Relaxed surfaces of Ni4P4Nb3S4 (R3m)

Miller indices refer to the conventional cell with roughly a = 3.4 Å, c = 71.4 Å. A slab's termination, or an adsorbate's site, needn't be the most stable one. Unless it was free, the lattice is the bulk crystal's, which may come from another functional.

A (0001) slab (3 Nb, 4 Ni, 4 P and 4 S atoms, net moment 0.8 μB), relaxed in r2SCAN with the first 9 atoms held:
15
Lattice="3.4141 0 0 -1.707 2.9567 0 0 0 35.5748" pbc="T T F"
Ni 1.707 0.986 11.773
P 0 1.971 13.02
Ni 0 0 13.925
Ni 0 1.971 15.397
P 0 0 16.302
Ni 1.707 0.986 17.551
P 0 1.971 18.809
Nb 1.707 0.986 20.382
S 0 1.971 21.932
S 0 0 7.389
Nb 1.707 0.986 8.94
P 0 0 10.513
S 0 0 25.074
Nb 1.707 0.986 26.605
S 0 0 28.15
